Relaxed point defects in Mg2GaSbN4 (Pmn21)

Each is one defect in a periodic cell, named by the atoms that it adds and removes. Nearby atoms may have rearranged, and its site needn't be the most stable one. Unless it was free, the lattice is the bulk crystal's, which may come from another functional.

One interstitial N atom (Ga8Mg16N33Sb8, charge -3), loosely relaxed in r2SCAN:
65
Lattice="6.55 5.8715 -5.3396 6.55 -5.8715 -5.3396 -6.55 5.8715 -5.3396" pbc="T T T"
N 6.49 4.89 -14.1
Mg 4.891 3.845 -13.419
Mg 8.162 3.996 -13.368
Ga 3.276 6.752 -13.28
N 1.537 4.005 -11.4
N 5.015 4.005 -11.399
N 6.507 0.906 -11.338
N 9.826 1.027 -11.321
N 8.185 3.988 -11.271
N 3.276 6.673 -11.345
N 1.624 9.791 -11.273
Mg 8.15 1.988 -10.659
Ga 0.023 4.898 -10.651
Ga 6.529 4.898 -10.652
Mg 1.762 2.046 -10.561
Mg 4.79 2.046 -10.562
Mg 1.693 7.781 -10.646
Sb 3.276 4.73 -10.515
N 3.276 2.979 -9.457
N 6.612 -0.982 -8.76
N 9.826 -0.921 -8.735
N 3.276 -0.813 -8.704
N 0.033 4.925 -8.692
N 6.518 4.924 -8.692
N -1.658 7.726 -8.678
N -1.715 1.874 -8.573
N 8.267 1.874 -8.573
N 3.275 5.316 -8.559
N 1.602 7.896 -8.56
N 1.407 1.796 -8.475
N 5.144 1.794 -8.476
Ga 3.276 1.161 -8.151
Mg 8.211 -2.027 -8.08
Mg 1.786 3.845 -8.139
Mg 4.765 3.844 -8.139
Mg 4.94 -1.876 -8.028
Mg -1.613 3.873 -8.028
Mg 8.165 3.873 -8.029
Sb 0.002 6.803 -8.002
Sb -0.142 0.826 -7.919
Sb 6.694 0.826 -7.92
Ga 3.276 7.033 -7.937
N 3.276 0.958 -6.112
N -3.274 6.727 -6.134
N 6.595 -4.965 -5.999
N 1.641 3.985 -5.99
N 4.912 3.985 -5.99
N 4.918 -1.883 -5.932
N -0.048 0.868 -5.916
N 6.6 0.868 -5.917
N -1.622 3.921 -5.933
Mg 1.62 1.971 -5.451
Mg 4.932 1.972 -5.45
Sb 3.276 -0.884 -5.37
Sb -3.275 4.928 -5.36
Ga 0.007 4.922 -5.366
Ga 6.545 4.923 -5.366
Sb 3.276 4.99 -5.398
Mg 4.952 -3.883 -5.319
Mg -1.692 1.91 -5.307
N 3.276 -0.934 -3.368
N 1.66 1.854 -3.339
N -1.601 2.024 -3.221
Sb -0.001 0.932 -2.662
Ga 3.276 0.908 -2.711

One interstitial N atom (Ga8Mg16N33Sb8, charge +2, atomic moments summing to 0.7 μB), loosely relaxed in r2SCAN:
65
Lattice="6.55 5.8715 -5.3396 6.55 -5.8715 -5.3396 -6.55 5.8715 -5.3396" pbc="T T T"
N 6.529 4.968 -14.076
Mg 8.13 3.896 -13.364
Mg 4.891 3.964 -13.423
Ga 3.338 6.844 -13.338
N 3.214 0.926 -11.392
N 6.542 0.886 -11.354
N 9.8 0.931 -11.4
N 3.243 6.813 -11.392
N 1.604 3.975 -11.286
N 4.902 4.037 -11.329
N 8.156 3.98 -11.275
N 1.6 9.848 -11.278
Mg 4.878 2.032 -11.197
Mg 1.593 1.973 -10.678
Mg 8.174 1.978 -10.711
Ga 6.529 4.943 -10.684
Sb 3.251 4.961 -10.683
Mg 1.651 7.882 -10.662
Ga -0.026 4.866 -10.646
N 4.24 2.044 -8.87
N 5.434 2.108 -8.869
N 6.55 -0.954 -8.725
N 3.242 -0.89 -8.676
N 9.787 -0.861 -8.681
N -0.021 4.933 -8.716
N 3.222 5.024 -8.687
N 6.554 4.992 -8.732
N -1.689 1.945 -8.626
N 1.513 1.9 -8.585
N 8.289 1.92 -8.606
N 1.629 7.793 -8.601
N -1.662 7.791 -8.515
Mg 4.884 -1.954 -8.016
Mg 8.217 -2.026 -8.034
Sb -0.116 0.929 -7.989
Mg -1.661 3.918 -8.012
Mg 1.612 3.902 -8.023
Mg 8.17 3.93 -8.027
Mg 4.897 4.214 -7.953
Sb 0.017 6.775 -8.023
Ga 3.255 6.865 -8.003
Ga 2.9 0.795 -7.91
Sb 6.888 0.763 -7.885
N 3.258 0.93 -6.056
N 6.521 -4.972 -6.014
N -0.036 0.905 -6.001
N 6.543 0.893 -5.965
N 4.906 -1.897 -5.938
N -1.651 3.983 -5.913
N 1.6 3.972 -5.937
N 4.892 3.959 -5.931
Mg 4.881 -3.901 -5.377
Mg 1.598 1.982 -5.363
Ga -0.019 4.92 -5.365
Sb 3.259 -0.942 -5.322
Mg -1.668 1.978 -5.341
Mg 4.878 1.98 -5.309
Ga 6.535 4.942 -5.341
Sb -3.307 4.951 -5.344
Sb 3.236 4.96 -5.335
N 3.262 -0.882 -3.336
N -1.667 1.934 -3.261
N 1.646 1.9 -3.287
Ga 3.23 0.932 -2.683
Sb -0.011 0.97 -2.664

One interstitial N atom (Ga8Mg16N33Sb8, charge -2, atomic moments summing to 0.7 μB), loosely relaxed in r2SCAN:
65
Lattice="6.55 5.8715 -5.3396 6.55 -5.8715 -5.3396 -6.55 5.8715 -5.3396" pbc="T T T"
N 6.5 4.916 -14.082
Mg 4.897 3.862 -13.389
Mg 8.165 3.983 -13.371
Ga 3.276 6.769 -13.289
N 3.276 6.69 -11.351
N 6.522 0.895 -11.339
N 9.826 1.006 -11.337
N 1.558 3.975 -11.337
N 4.994 3.975 -11.336
N 8.182 3.984 -11.278
N 1.619 9.792 -11.272
Mg 8.162 1.987 -10.671
Ga 0.012 4.902 -10.657
Ga 6.54 4.902 -10.657
Mg 1.678 7.786 -10.659
Mg 1.735 1.977 -10.631
Mg 4.816 1.977 -10.631
Sb 3.276 4.778 -10.54
N 3.276 2.903 -9.459
N 6.602 -0.956 -8.743
N 9.826 -0.914 -8.705
N 3.276 -0.82 -8.702
N 0.029 4.935 -8.698
N 6.523 4.935 -8.698
N -1.653 7.745 -8.658
N -1.712 1.889 -8.582
N 8.263 1.888 -8.582
N 3.276 5.267 -8.575
N 1.61 7.878 -8.57
N 1.451 1.843 -8.512
N 5.101 1.842 -8.512
Ga 3.276 1.113 -8.117
Mg 1.753 3.882 -8.087
Mg 4.799 3.881 -8.087
Mg 8.205 -2.01 -8.05
Mg 4.937 -1.888 -8.031
Mg -1.619 3.887 -8.032
Mg 8.171 3.887 -8.032
Sb 0.004 6.806 -8.002
Ga 3.276 7.005 -7.951
Sb -0.119 0.869 -7.949
Sb 6.671 0.868 -7.949
N 3.276 0.955 -6.105
N -3.274 6.706 -6.145
N 6.58 -4.976 -5.999
N -0.033 0.868 -5.95
N 1.644 3.983 -5.967
N 4.909 3.983 -5.967
N 4.92 -1.888 -5.938
N 6.585 0.869 -5.95
N -1.616 3.921 -5.933
Sb 3.276 -0.894 -5.372
Mg 1.625 1.972 -5.426
Mg 4.927 1.972 -5.425
Sb -3.274 4.912 -5.359
Ga 0.009 4.915 -5.354
Ga 6.543 4.915 -5.354
Sb 3.277 4.987 -5.365
Mg 4.94 -3.884 -5.331
Mg -1.677 1.915 -5.32
N 3.276 -0.923 -3.374
N 1.655 1.873 -3.319
N -1.609 2.006 -3.23
Sb -0.002 0.934 -2.662
Ga 3.276 0.914 -2.721

One interstitial Mg atom (Ga8Mg17N32Sb8, charge +2), loosely relaxed in r2SCAN:
65
Lattice="6.55 5.8715 -5.3396 6.55 -5.8715 -5.3396 -6.55 5.8715 -5.3396" pbc="T T T"
N 6.551 4.897 -14.039
Mg 4.916 3.858 -13.363
Mg 8.186 3.858 -13.363
N 6.551 0.819 -11.354
N 3.279 6.773 -11.404
N 4.92 3.932 -11.274
N 8.182 3.932 -11.274
N 1.626 9.864 -11.263
N 1.556 3.921 -11.208
Mg 1.846 1.837 -10.886
Mg 4.95 1.937 -10.712
Mg 8.152 1.937 -10.711
Sb 3.276 4.916 -10.675
Mg 1.656 7.865 -10.716
Ga 6.551 4.874 -10.641
Ga 0.001 10.804 -10.644
Mg -0.001 2.98 -9.742
N 0.001 4.866 -8.764
N 6.551 -0.912 -8.692
N -1.56 1.936 -8.677
N 1.562 1.936 -8.677
N 6.551 4.949 -8.689
N 3.289 4.963 -8.691
N 3.267 -0.885 -8.637
N 9.836 -0.885 -8.636
N 4.881 1.926 -8.625
N 8.22 1.926 -8.625
N -1.629 7.732 -8.63
N 1.631 7.732 -8.631
Sb 6.551 0.969 -8.065
Mg 4.928 -1.959 -8.007
Mg 8.175 -1.96 -8.007
Ga 3.264 0.965 -8.019
Ga 9.838 0.966 -8.019
Mg 4.922 3.914 -8.019
Mg 8.18 3.914 -8.019
Sb 0.001 6.749 -8.005
Ga -3.238 6.781 -8.033
Ga 3.239 6.78 -8.034
Sb 0.001 0.829 -7.93
Mg -1.725 3.93 -7.908
Mg 1.726 3.931 -7.909
N 3.274 0.902 -6.063
N 6.551 1.007 -6.067
N -3.14 6.696 -6.094
N 3.141 6.695 -6.095
N 0.001 0.85 -5.953
N 6.551 -4.903 -5.936
N 4.999 -1.949 -5.868
N -1.619 3.893 -5.866
N 1.622 3.892 -5.867
N 4.926 3.993 -5.923
Mg 4.706 -4.036 -5.555
Ga 6.553 -0.735 -5.444
Mg 4.897 1.993 -5.376
Sb 3.277 -0.956 -5.336
Mg -1.642 1.913 -5.289
Mg 1.644 1.913 -5.29
Sb -3.253 4.898 -5.291
Ga 0.002 4.871 -5.303
Sb 3.253 4.898 -5.291
N 3.263 -0.908 -3.351
N -1.665 1.898 -3.184
N 1.668 1.897 -3.186
Sb 0.002 0.925 -2.631

One interstitial Ga atom (Ga9Mg16N32Sb8, charge +3), loosely relaxed in r2SCAN:
65
Lattice="6.55 5.8715 -5.3396 6.55 -5.8715 -5.3396 -6.55 5.8715 -5.3396" pbc="T T T"
N 6.612 4.877 -14.145
Mg 4.968 3.851 -13.455
Mg 8.244 3.871 -13.421
N 3.315 6.871 -11.462
N 3.364 0.911 -11.41
N 9.836 0.904 -11.406
N 5.035 4.006 -11.376
N 6.597 0.918 -11.327
N 8.19 4.004 -11.343
N 1.694 9.831 -11.324
N 1.7 3.98 -11.073
Mg 1.686 1.876 -10.838
Sb 3.444 5.033 -10.833
Mg 4.965 2.008 -10.721
Mg 8.228 2.007 -10.724
Ga 6.619 4.988 -10.721
Mg 1.671 7.847 -10.71
Ga 1.763 3.928 -8.922
N 3.32 4.985 -8.798
N 6.535 4.993 -8.781
N 3.306 -0.854 -8.718
N 9.876 -0.87 -8.66
N 0.051 4.815 -8.675
N 6.568 -0.884 -8.62
N -1.572 1.939 -8.631
N 4.935 1.949 -8.636
N 8.228 1.944 -8.637
N 1.638 1.996 -8.638
N -1.583 7.705 -8.626
N 1.676 7.726 -8.624
Mg -1.824 3.945 -8.218
Sb 0.002 0.816 -8.125
Ga 9.852 1 -8.071
Mg 8.163 3.941 -8.079
Mg 4.923 -1.947 -8.017
Mg 8.214 -1.931 -8.008
Ga 3.33 0.996 -8.042
Sb 6.58 0.997 -7.995
Mg 4.932 3.921 -8.044
Ga -3.234 6.831 -8.006
Sb 0.056 6.768 -7.97
Ga 3.293 6.819 -8.003
Mg 0.233 3.221 -6.981
N 0.068 1.041 -6.113
N 3.323 0.956 -6.105
N 6.56 -5.012 -6.017
N 6.594 0.907 -5.997
N -1.502 3.973 -6.014
N 4.934 3.951 -5.955
N 4.927 -1.908 -5.92
N 1.615 3.952 -5.782
Mg 4.928 -3.921 -5.404
Sb 3.269 -0.89 -5.409
Ga 6.499 -0.91 -5.411
Mg 4.955 1.964 -5.373
Sb -3.209 4.937 -5.376
Ga 6.588 4.879 -5.419
Mg -1.649 1.977 -5.318
Sb 3.297 4.937 -5.335
Mg 1.783 1.931 -5.216
Ga 0.047 5.048 -5.185
N 3.2 -0.821 -3.421
N -1.649 1.919 -3.258
N 1.677 1.944 -3.161
Sb 0.007 0.942 -2.668

One interstitial Ga atom (Ga9Mg16N32Sb8, charge +1), loosely relaxed in r2SCAN:
65
Lattice="6.55 5.8715 -5.3396 6.55 -5.8715 -5.3396 -6.55 5.8715 -5.3396" pbc="T T T"
N 6.611 4.987 -14.081
Mg 4.935 4.011 -13.508
Mg 8.17 3.88 -13.344
Ga 3.274 6.81 -13.3
Mg 5.038 2.054 -11.459
N 6.619 0.842 -11.419
N 9.822 0.97 -11.392
Mg 1.51 2.047 -11.383
N 1.544 4.073 -11.435
N 5.009 4.08 -11.446
N 3.276 6.72 -11.364
N 3.278 0.929 -11.326
N 8.181 3.934 -11.254
N 1.637 9.836 -11.24
Mg 8.177 1.946 -10.662
Sb 3.277 4.823 -10.656
Ga 6.571 4.92 -10.707
Mg 1.666 7.81 -10.724
Ga 0.022 10.798 -10.671
Ga 3.311 2.325 -9.654
N 6.493 -0.888 -8.743
N 9.821 -0.847 -8.722
N 0.009 4.877 -8.749
N 6.542 4.886 -8.747
N 3.276 -0.941 -8.603
N -1.631 1.9 -8.568
N 8.178 1.902 -8.566
N 3.278 5.047 -8.616
N 1.664 7.798 -8.646
N 1.763 1.882 -8.455
N 4.788 1.88 -8.407
N -1.618 7.771 -8.436
Mg 8.164 -1.869 -8.151
Sb 0.105 6.723 -8.077
Mg 4.931 -1.992 -8.006
Sb 0.025 0.933 -7.971
Sb 6.529 0.927 -7.966
Mg -1.619 3.879 -7.974
Mg 1.649 3.92 -7.959
Mg 8.169 3.881 -7.976
Ga 3.277 6.875 -8.006
Mg 4.909 3.928 -7.945
Ga 3.266 0.76 -7.702
N 6.476 -5.029 -6.072
N 0.038 0.914 -5.965
N 6.516 0.91 -5.959
N 4.918 -1.937 -5.916
N -1.635 3.962 -5.9
N 1.622 3.954 -5.871
N 4.926 3.956 -5.858
N 3.271 0.861 -5.814
Ga 6.53 -0.955 -5.367
Mg -1.664 1.937 -5.383
Sb 3.271 4.989 -5.362
Mg 4.914 -3.926 -5.322
Mg 1.637 1.973 -5.265
Mg 4.91 1.97 -5.271
Sb -3.274 4.918 -5.265
Ga -0.02 4.927 -5.336
Sb 3.275 -1.033 -5.234
N -1.658 1.925 -3.304
N 3.276 -0.949 -3.243
N 1.623 1.902 -3.101
Sb -0.091 0.862 -2.728
Ga 3.272 0.887 -2.694

One interstitial Ga atom (Ga9Mg16N32Sb8, charge +2, atomic moments summing to 0.8 μB), loosely relaxed in r2SCAN:
65
Lattice="6.55 5.8715 -5.3396 6.55 -5.8715 -5.3396 -6.55 5.8715 -5.3396" pbc="T T T"
N 6.605 4.981 -14.064
Mg 4.925 4.009 -13.482
Mg 8.176 3.869 -13.345
Ga 3.276 6.837 -13.334
Mg 5.059 2.03 -11.475
N 6.635 0.833 -11.417
N 9.823 0.942 -11.408
Mg 1.488 2.028 -11.413
N 1.602 4.045 -11.378
N 4.947 4.044 -11.379
N 3.276 6.791 -11.395
N 3.278 0.968 -11.289
N 8.18 3.932 -11.255
N 1.637 9.864 -11.24
Mg 8.189 1.942 -10.675
Sb 3.275 4.936 -10.685
Ga 6.567 4.908 -10.703
Mg 1.651 7.842 -10.736
Ga 0.01 10.796 -10.661
Ga 3.303 2.263 -9.661
N 0.012 4.878 -8.754
N 6.54 4.884 -8.752
N 6.498 -0.891 -8.727
N 9.822 -0.838 -8.706
N 3.277 4.992 -8.661
N 1.675 7.779 -8.659
N 3.276 -0.937 -8.593
N -1.623 1.915 -8.583
N 8.173 1.916 -8.582
N 1.785 1.887 -8.458
N 4.768 1.887 -8.42
N -1.61 7.775 -8.42
Mg 8.175 -1.869 -8.131
Sb 0.112 6.718 -8.076
Mg 4.926 -2.001 -8.006
Sb 0.025 0.937 -7.991
Sb 6.529 0.935 -7.987
Mg -1.62 3.891 -7.976
Mg 1.637 3.915 -7.951
Mg 8.171 3.893 -7.977
Ga 3.278 6.848 -8.013
Mg 4.919 3.922 -7.941
Ga 3.268 0.752 -7.676
N 6.463 -5.038 -6.071
N 0.032 0.9 -5.988
N 6.521 0.899 -5.984
N 4.919 -1.938 -5.917
N 1.624 3.944 -5.866
N 4.926 3.946 -5.857
N -1.635 3.99 -5.9
N 3.272 0.864 -5.798
Ga 6.533 -0.964 -5.364
Mg -1.648 1.969 -5.394
Mg 4.905 -3.929 -5.336
Mg 1.63 1.966 -5.256
Mg 4.918 1.964 -5.26
Sb -3.273 4.926 -5.252
Ga -0.008 4.924 -5.325
Sb 3.273 4.972 -5.347
Sb 3.274 -1.032 -5.228
N -1.669 1.908 -3.316
N 3.276 -0.935 -3.236
N 1.615 1.905 -3.083
Sb -0.101 0.853 -2.729
Ga 3.272 0.903 -2.7

One interstitial Sb atom (Ga8Mg16N32Sb9, charge +5), loosely relaxed in r2SCAN:
65
Lattice="6.55 5.8715 -5.3396 6.55 -5.8715 -5.3396 -6.55 5.8715 -5.3396" pbc="T T T"
N 6.611 4.853 -14.162
Mg 4.95 3.859 -13.45
Mg 8.26 3.877 -13.421
N 3.27 6.814 -11.457
N 3.357 0.93 -11.434
N 9.842 0.924 -11.375
N 6.6 0.961 -11.363
N 5.01 4.009 -11.362
N 8.187 4.01 -11.353
N 1.67 9.828 -11.34
N 1.676 3.966 -11.141
Mg 1.696 1.922 -10.837
Sb 3.376 4.972 -10.848
Mg 4.952 2.018 -10.728
Mg 8.23 2.032 -10.708
Ga 6.611 4.967 -10.709
Mg 1.648 7.847 -10.744
N 3.377 5.001 -8.75
N 6.564 5.015 -8.782
N 3.311 -0.86 -8.727
N 6.606 -0.891 -8.725
N 9.854 -0.879 -8.698
N 1.71 1.945 -8.67
N 4.982 1.942 -8.652
N 0.06 4.895 -8.702
N -1.598 7.742 -8.669
N -1.515 1.962 -8.562
N 8.268 1.958 -8.638
N 1.704 7.738 -8.65
Sb 1.788 3.948 -8.29
Mg -1.807 3.993 -8.255
Sb 0.022 0.766 -8.114
Ga 9.863 1.006 -8.063
Mg 5.044 3.902 -8.05
Mg 8.192 3.955 -8.091
Mg 4.953 -1.93 -8.029
Mg 8.206 -1.935 -7.997
Ga 3.433 0.944 -8.048
Sb 6.631 0.986 -8.025
Ga -3.239 6.853 -8.03
Sb 0.041 6.878 -7.997
Ga 3.312 6.908 -7.948
Mg -0.129 2.951 -6.699
N 1.625 3.941 -6.164
N 3.349 0.943 -6.136
N 0.035 1.013 -6.084
N 6.583 -5.002 -6.009
N 6.597 0.884 -6.034
N -1.595 3.975 -5.967
N 4.934 3.952 -5.979
N 4.949 -1.903 -5.915
Mg 4.964 -3.901 -5.381
Sb 3.279 -0.896 -5.422
Ga 6.547 -0.928 -5.438
Mg 4.97 1.955 -5.413
Ga 6.591 4.885 -5.441
Sb -3.278 4.968 -5.379
Mg 1.815 1.856 -5.258
Sb 3.348 4.964 -5.345
Ga -0.069 5.118 -5.265
Mg -1.806 1.904 -5.194
N 3.212 -0.795 -3.438
N -1.637 1.929 -3.201
N 1.68 1.972 -3.227
Sb 0.035 0.956 -2.663

One interstitial Sb atom (Ga8Mg16N32Sb9, charge +3), loosely relaxed in r2SCAN:
65
Lattice="6.55 5.8715 -5.3396 6.55 -5.8715 -5.3396 -6.55 5.8715 -5.3396" pbc="T T T"
N 6.551 4.882 -13.989
Mg 4.902 3.836 -13.369
Mg 8.2 3.835 -13.37
Ga 3.276 6.832 -13.306
Mg 1.826 2.01 -11.614
N 6.551 0.883 -11.355
N 1.641 4.035 -11.388
N 3.303 6.804 -11.358
N 4.93 3.926 -11.283
N 8.173 3.926 -11.284
N 1.617 9.862 -11.229
Mg 4.918 1.942 -10.683
Mg 8.184 1.942 -10.684
Sb 3.297 4.928 -10.7
Mg 1.643 7.854 -10.714
Ga 0.001 10.796 -10.63
Ga 6.552 4.723 -10.549
Sb 0.001 2.532 -9.704
N 3.213 -0.838 -8.65
N 6.551 -0.841 -8.732
N 0.001 4.886 -8.741
N 3.27 4.916 -8.705
N 9.889 -0.838 -8.65
N 4.864 1.921 -8.597
N 8.238 1.921 -8.598
N 6.551 4.816 -8.631
N -1.629 7.741 -8.649
N 1.63 7.74 -8.649
N -1.466 1.867 -8.324
N 1.467 1.866 -8.325
Mg 4.915 -1.841 -8.165
Mg 8.187 -1.84 -8.162
Ga -3.152 6.716 -8.083
Ga 3.154 6.716 -8.083
Ga 3.276 0.961 -7.966
Sb 6.551 0.993 -8.021
Mg 4.881 3.875 -7.965
Mg 8.221 3.875 -7.966
Sb 0 6.786 -8.004
Mg -1.684 3.96 -7.84
Mg 1.686 3.96 -7.84
Sb 0.001 0.637 -7.571
Mg 4.727 -3.86 -6.275
N 4.911 -1.835 -6.052
N -3.159 6.735 -6.128
N 3.162 6.735 -6.128
N 6.551 -4.967 -6.044
N 3.249 0.933 -6.017
N 6.551 0.962 -6.032
N 4.936 3.991 -5.889
N -1.64 3.955 -5.795
N 1.642 3.954 -5.796
N 0.001 0.79 -5.625
Sb 3.255 -0.943 -5.361
Ga 6.551 -0.829 -5.438
Mg 4.909 1.982 -5.374
Sb -3.303 4.966 -5.29
Ga 0.001 4.951 -5.315
Sb 3.305 4.965 -5.29
Mg -1.68 1.976 -5.242
Mg 1.682 1.977 -5.241
N 3.283 -0.955 -3.365
N -1.682 1.901 -3.102
N 1.683 1.902 -3.101
Sb 0.001 0.828 -2.785

One interstitial Sb atom (Ga8Mg16N32Sb9, charge +4, atomic moments summing to 0.7 μB), loosely relaxed in r2SCAN:
65
Lattice="6.55 5.8715 -5.3396 6.55 -5.8715 -5.3396 -6.55 5.8715 -5.3396" pbc="T T T"
N 6.565 4.786 -14.169
Mg 4.925 3.822 -13.438
Mg 8.245 3.878 -13.425
N 3.276 6.847 -11.47
N 3.345 0.924 -11.425
N 6.591 0.949 -11.356
N 9.838 0.937 -11.379
N 5.005 4.008 -11.359
N 8.185 4.017 -11.353
N 1.672 9.828 -11.338
N 1.694 3.967 -11.197
Sb 3.373 5.003 -10.856
Mg 1.683 1.922 -10.807
Mg 4.945 2.012 -10.724
Mg 8.216 2.033 -10.714
Ga 6.601 4.975 -10.707
Mg 1.649 7.85 -10.733
N 6.584 5.017 -8.777
N 3.47 5.17 -8.81
N 3.317 -0.881 -8.725
N 6.6 -0.883 -8.711
N 9.857 -0.867 -8.69
N 1.622 1.825 -8.667
N 0.131 4.856 -8.668
N -1.598 7.71 -8.665
N -1.535 1.95 -8.573
N 4.954 1.942 -8.642
N 8.24 1.961 -8.644
N 1.693 7.756 -8.64
Sb 1.948 3.916 -8.251
Mg -1.783 3.996 -8.303
Sb -0.019 0.711 -8.125
Ga 3.373 0.944 -8.057
Ga 9.848 1.023 -8.066
Mg 5.026 3.927 -8.077
Mg 8.196 3.951 -8.085
Mg 4.963 -1.909 -8.001
Mg 8.206 -1.931 -8.009
Sb 6.609 0.986 -8.014
Ga -3.244 6.845 -8.022
Sb 0.053 6.843 -7.994
Ga 3.331 6.96 -7.96
Mg -0.1 2.961 -6.809
N 3.332 0.947 -6.132
N 0.016 1.011 -6.091
N 1.597 3.959 -6.054
N 6.575 -5.01 -6.011
N 6.594 0.882 -6.017
N -1.577 3.972 -5.999
N 4.915 3.955 -5.996
N 4.959 -1.893 -5.879
Mg 4.962 -3.903 -5.378
Sb 3.276 -0.889 -5.417
Ga 6.586 -0.939 -5.403
Mg 4.959 1.955 -5.412
Ga 6.582 4.872 -5.443
Sb -3.26 4.954 -5.381
Mg 1.787 1.876 -5.262
Sb 3.333 4.971 -5.338
Ga -0.042 5.085 -5.262
Mg -1.768 1.923 -5.214
N 3.213 -0.803 -3.433
N -1.604 1.98 -3.204
N 1.686 1.968 -3.227
Sb 0.038 0.963 -2.662

N in place of one Mg atom (Ga8Mg15N33Sb8, charge +1), loosely relaxed in r2SCAN:
64
Lattice="6.55 5.8715 -5.3396 6.55 -5.8715 -5.3396 -6.55 5.8715 -5.3396" pbc="T T T"
N 6.542 4.851 -14.028
Mg 4.874 3.898 -13.327
Mg 8.188 3.863 -13.301
Ga 3.273 6.835 -13.338
N 9.903 0.954 -11.378
N 3.326 6.856 -11.388
N 6.462 0.905 -11.325
N 1.609 4.154 -11.313
N 1.635 9.768 -11.272
N 2.862 1.009 -11.174
N 4.928 4.002 -11.244
N 8.176 3.977 -11.214
Mg 4.803 2.019 -10.679
Mg 8.187 1.958 -10.696
Ga 6.556 4.946 -10.661
Sb 3.258 4.99 -10.687
Mg 1.641 7.79 -10.684
N 1.629 1.413 -10.596
Ga 0.046 10.659 -10.614
N 1.648 1.747 -9.151
N 6.549 -0.908 -8.737
N 9.828 -0.873 -8.697
N -0.028 4.96 -8.727
N 3.295 5.006 -8.683
N 6.578 5.016 -8.673
N 3.27 -0.959 -8.648
N -1.631 1.903 -8.616
N 4.891 1.92 -8.616
N 8.201 1.912 -8.611
N 1.64 7.76 -8.574
N -1.707 7.772 -8.539
Mg 1.64 3.904 -8.231
Sb -0.025 0.852 -8.081
Ga 3.328 0.886 -8.082
Mg 4.945 -1.953 -7.988
Mg 8.188 -1.909 -7.984
Sb 6.551 0.944 -8.004
Mg -1.638 3.911 -8.032
Mg 4.926 3.937 -8.046
Mg 8.189 3.9 -8.028
Sb -0.022 6.792 -7.984
Ga 3.288 6.821 -7.989
N 0.045 0.91 -6.078
N 3.236 0.959 -6.127
N 6.502 0.948 -6.006
N 1.638 3.98 -6.05
N 4.912 -1.862 -5.903
N -1.598 3.954 -5.937
N 4.947 4.005 -5.95
N 6.916 -4.976 -5.765
Mg -1.59 1.962 -5.352
Mg 1.636 2.012 -5.386
Mg 4.873 1.993 -5.364
Sb 3.279 4.959 -5.354
Mg 4.995 -3.845 -5.332
Sb 3.264 -0.883 -5.316
Ga 6.554 -0.901 -5.343
Sb -3.282 4.848 -5.299
Ga 0.014 4.922 -5.348
N 3.262 -0.831 -3.288
N 1.657 1.983 -3.296
N -1.597 1.914 -3.194
Ga 3.195 1.011 -2.656
Sb 0.085 0.991 -2.615

N in place of one Mg atom (Ga8Mg15N33Sb8, charge +3), loosely relaxed in r2SCAN:
64
Lattice="6.55 5.8715 -5.3396 6.55 -5.8715 -5.3396 -6.55 5.8715 -5.3396" pbc="T T T"
N 6.544 4.861 -14.028
Mg 4.861 3.89 -13.318
Mg 8.191 3.863 -13.276
Ga 3.25 6.843 -13.324
N 9.908 0.957 -11.378
N 3.33 6.852 -11.379
N 6.469 0.92 -11.327
N 1.626 4.062 -11.274
N 1.621 9.787 -11.279
N 2.844 0.973 -11.18
N 4.935 4.004 -11.25
N 8.182 3.975 -11.218
Mg 4.846 2.036 -10.668
Mg 8.194 1.96 -10.696
Ga 6.563 4.922 -10.687
Ga 0.028 4.952 -10.68
Sb 3.262 4.978 -10.684
Mg 1.647 7.773 -10.676
Ga 0.01 10.564 -10.589
N 1.629 1.219 -10.533
N 1.671 1.532 -9.225
N 6.564 -0.904 -8.729
N 9.84 -0.859 -8.677
N -0.021 4.978 -8.724
N 3.323 5.025 -8.683
N 6.589 4.989 -8.699
N 3.287 -0.964 -8.638
N -1.654 1.932 -8.628
N 4.922 1.919 -8.614
N 8.213 1.92 -8.614
N -1.693 7.784 -8.552
N 1.653 7.777 -8.575
Sb -0.118 0.845 -8.063
Mg -1.638 3.943 -8.052
Mg 8.204 3.896 -8.054
Mg 1.656 4.075 -8.102
Mg 4.984 -1.955 -7.97
Mg 8.2 -1.913 -7.974
Ga 3.445 0.856 -8.042
Sb 6.585 0.942 -7.992
Mg 4.932 3.935 -8.049
Sb -0.014 6.811 -7.982
Ga 3.299 6.83 -7.983
N 0.055 0.922 -6.092
N 3.246 0.954 -6.129
N 6.526 0.932 -6.001
N -1.622 4.003 -5.954
N 1.641 4.007 -6.014
N 4.94 4.002 -5.954
N 4.925 -1.857 -5.905
N 6.969 -4.923 -5.778
Mg -1.591 1.976 -5.354
Mg 1.656 2.03 -5.415
Mg 4.889 1.98 -5.371
Mg 4.954 -3.82 -5.338
Sb 3.272 -0.897 -5.329
Sb -3.288 4.79 -5.266
Ga 0.022 4.961 -5.327
Sb 3.284 4.977 -5.327
N 3.263 -0.831 -3.31
N 1.677 1.978 -3.319
N -1.562 1.916 -3.178
Sb 0.109 0.959 -2.699
Ga 3.227 1.003 -2.75
